Relaxed crystal structures

Mg23Zn8ReTe32 (P-42m), relaxed in r2SCAN+rVV10:
{"group": "P-42m", "cell": {"a": 12.703, "c": 12.684}, "sites": [["Mg", "1a", 0, 0, 0], ["Mg", "1b", 0.5, 0.5, 0.5], ["Mg", "1c", 0, 0, 0.5], ["Mg", "2e", 0.5, 0, 0], ["Mg", "2f", 0.5, 0, 0.5], ["Mg", "8o", 0.0001, 0.2502, 0.2504], ["Mg", "8o", 0.251, 0.4995, 0.7512], ["Zn", "4n", 0.2494, 0.2494, 0.9992], ["Zn", "4n", 0.2503, 0.2503, 0.4998], ["Re", "1d", 0.5, 0.5, 0], ["Te", "4n", 0.1289, 0.1289, 0.1214], ["Te", "4n", 0.1291, 0.1291, 0.6208], ["Te", "4n", 0.3713, 0.3713, 0.6213], ["Te", "4n", 0.3719, 0.3719, 0.1179], ["Te", "8o", 0.1287, 0.371, 0.8789], ["Te", "8o", 0.1297, 0.3716, 0.3785]]}

Mg23Zn8WTe32 (P-42m), relaxed in r2SCAN+rVV10:
{"group": "P-42m", "cell": {"a": 12.775, "c": 12.537}, "sites": [["Mg", "1a", 0, 0, 0], ["Mg", "1b", 0.5, 0.5, 0.5], ["Mg", "1c", 0, 0, 0.5], ["Mg", "2e", 0.5, 0, 0], ["Mg", "2f", 0.5, 0, 0.5], ["Mg", "8o", 0.0014, 0.2505, 0.2533], ["Mg", "8o", 0.2525, 0.4991, 0.2439], ["Zn", "4n", 0.2436, 0.2436, 0.9956], ["Zn", "4n", 0.2523, 0.2523, 0.5017], ["W", "1d", 0.5, 0.5, 0], ["Te", "4n", 0.1271, 0.1271, 0.1234], ["Te", "4n", 0.1297, 0.1297, 0.6197], ["Te", "4n", 0.368, 0.368, 0.1079], ["Te", "4n", 0.3729, 0.3729, 0.625], ["Te", "8o", 0.1265, 0.3702, 0.8774], ["Te", "8o", 0.1322, 0.3729, 0.3788]]}

Mg24Zn7NiTe32 (R3m), relaxed in r2SCAN+rVV10:
{"group": "R3m", "cell": {"a": 17.927, "c": 22.049}, "sites": [["Mg", "9b", 0.0827, 0.9173, 0], ["Mg", "9b", 0.0836, 0.9164, 0.4994], ["Mg", "9b", 0.2497, 0.7503, 0.3317], ["Mg", "9b", 0.2498, 0.7502, 0.8339], ["Mg", "18c", 0.0002, 0.2477, 0.8337], ["Mg", "18c", 0, 0.2505, 0.3332], ["Zn", "3a", 0, 0, 0.3333], ["Zn", "9b", 0.1663, 0.8337, 0.1659], ["Zn", "9b", 0.1666, 0.8334, 0.6669], ["Ni", "3a", 0, 0, 0.8272], ["Te", "3a", 0, 0, 0.2126], ["Te", "3a", 0, 0, 0.7096], ["Te", "9b", 0.0772, 0.9228, 0.8741], ["Te", "9b", 0.0809, 0.9191, 0.3734], ["Te", "9b", 0.1663, 0.8337, 0.0451], ["Te", "9b", 0.1668, 0.8332, 0.5461], ["Te", "9b", 0.2472, 0.7528, 0.2059], ["Te", "9b", 0.2472, 0.7528, 0.708], ["Te", "18c", 0.0051, 0.252, 0.7075], ["Te", "18c", 0.0046, 0.2533, 0.207]]}

Mg24Zn7MnTe32 (P-43m), relaxed in r2SCAN+rVV10:
{"group": "P-43m", "cell": {"a": 12.717}, "sites": [["Mg", "12i", 0.2488, 0.2488, 0.5], ["Mg", "12i", 0.25, 0.25, 0.0001], ["Zn", "1a", 0, 0, 0], ["Zn", "3c", 0, 0.5, 0.5], ["Zn", "3d", 0.5, 0, 0], ["Mn", "1b", 0.5, 0.5, 0.5], ["Te", "4e", 0.121, 0.121, 0.121], ["Te", "4e", 0.6242, 0.6242, 0.6242], ["Te", "12i", 0.1205, 0.1205, 0.6214], ["Te", "12i", 0.379, 0.379, 0.1211]]}

Mg24Zn7CrTe32 (P-42m), relaxed in r2SCAN+rVV10:
{"group": "P-42m", "cell": {"a": 12.769, "c": 12.608}, "sites": [["Mg", "4n", 0.2449, 0.2449, 0.0032], ["Mg", "4n", 0.2513, 0.2513, 0.498], ["Mg", "8o", 0.0009, 0.2503, 0.7483], ["Mg", "8o", 0.2499, 0.4986, 0.7522], ["Zn", "1a", 0, 0, 0], ["Zn", "1b", 0.5, 0.5, 0.5], ["Zn", "1c", 0, 0, 0.5], ["Zn", "2e", 0.5, 0, 0], ["Zn", "2f", 0.5, 0, 0.5], ["Cr", "1d", 0.5, 0.5, 0], ["Te", "4n", 0.1195, 0.1195, 0.8775], ["Te", "4n", 0.1213, 0.1213, 0.3794], ["Te", "4n", 0.3727, 0.3727, 0.8831], ["Te", "4n", 0.3802, 0.3802, 0.3761], ["Te", "8o", 0.1196, 0.3788, 0.1222], ["Te", "8o", 0.1222, 0.3792, 0.62]]}

Mg23Zn8FeTe32 (P-42m), relaxed in r2SCAN+rVV10:
{"group": "P-42m", "cell": {"a": 12.686, "c": 12.677}, "sites": [["Mg", "1a", 0, 0, 0], ["Mg", "1b", 0.5, 0.5, 0.5], ["Mg", "1c", 0, 0, 0.5], ["Mg", "2e", 0.5, 0, 0], ["Mg", "2f", 0.5, 0, 0.5], ["Mg", "8o", 0.0003, 0.2501, 0.2501], ["Mg", "8o", 0.2519, 0.4998, 0.2481], ["Zn", "4n", 0.2503, 0.2503, 0.4999], ["Zn", "4n", 0.2515, 0.2515, 0.9996], ["Fe", "1d", 0.5, 0.5, 0], ["Te", "4n", 0.1291, 0.1291, 0.621], ["Te", "4n", 0.1298, 0.1298, 0.1206], ["Te", "4n", 0.3713, 0.3713, 0.6214], ["Te", "4n", 0.3758, 0.3758, 0.1148], ["Te", "8o", 0.1288, 0.3712, 0.8787], ["Te", "8o", 0.13, 0.3717, 0.3781]]}

Mg24Zn7MoTe32 (P-42m), relaxed in r2SCAN+rVV10:
{"group": "P-42m", "cell": {"a": 12.795, "c": 12.582}, "sites": [["Mg", "4n", 0.2426, 0.2426, 0.0053], ["Mg", "4n", 0.2517, 0.2517, 0.4971], ["Mg", "8o", 0.0014, 0.2503, 0.7477], ["Mg", "8o", 0.2495, 0.4983, 0.7524], ["Zn", "1a", 0, 0, 0], ["Zn", "1b", 0.5, 0.5, 0.5], ["Zn", "1c", 0, 0, 0.5], ["Zn", "2e", 0.5, 0, 0], ["Zn", "2f", 0.5, 0, 0.5], ["Mo", "1d", 0.5, 0.5, 0], ["Te", "4n", 0.1189, 0.1189, 0.8771], ["Te", "4n", 0.1213, 0.1213, 0.3794], ["Te", "4n", 0.369, 0.369, 0.8832], ["Te", "4n", 0.3807, 0.3807, 0.3751], ["Te", "8o", 0.119, 0.3788, 0.1227], ["Te", "8o", 0.1225, 0.3793, 0.6194]]}

Mg24Zn7TiTe32 (P-43m), relaxed in r2SCAN+rVV10:
{"group": "P-43m", "cell": {"a": 12.729}, "sites": [["Mg", "12i", 0.2478, 0.2478, 0.4999], ["Mg", "12i", 0.2499, 0.2499, 0.0002], ["Zn", "1a", 0, 0, 0], ["Zn", "3c", 0, 0.5, 0.5], ["Zn", "3d", 0.5, 0, 0], ["Ti", "1b", 0.5, 0.5, 0.5], ["Te", "4e", 0.121, 0.121, 0.121], ["Te", "4e", 0.6268, 0.6268, 0.6268], ["Te", "12i", 0.12, 0.12, 0.6216], ["Te", "12i", 0.3789, 0.3789, 0.121]]}

CuMg24Zn7Te32 (P-42m), relaxed in r2SCAN+rVV10:
{"group": "P-42m", "cell": {"a": 12.743, "c": 12.592}, "sites": [["Cu", "1a", 0, 0, 0], ["Mg", "4n", 0.2487, 0.2487, 0.4989], ["Mg", "4n", 0.252, 0.252, 0.0005], ["Mg", "8o", 0.001, 0.2485, 0.7539], ["Mg", "8o", 0.2497, 0.4995, 0.7489], ["Zn", "1b", 0.5, 0.5, 0.5], ["Zn", "1c", 0, 0, 0.5], ["Zn", "1d", 0.5, 0.5, 0], ["Zn", "2e", 0.5, 0, 0], ["Zn", "2f", 0.5, 0, 0.5], ["Te", "4n", 0.12, 0.12, 0.3766], ["Te", "4n", 0.1208, 0.1208, 0.8864], ["Te", "4n", 0.3786, 0.3786, 0.3796], ["Te", "4n", 0.3797, 0.3797, 0.8779], ["Te", "8o", 0.1203, 0.3775, 0.6212], ["Te", "8o", 0.1215, 0.3798, 0.1214]]}
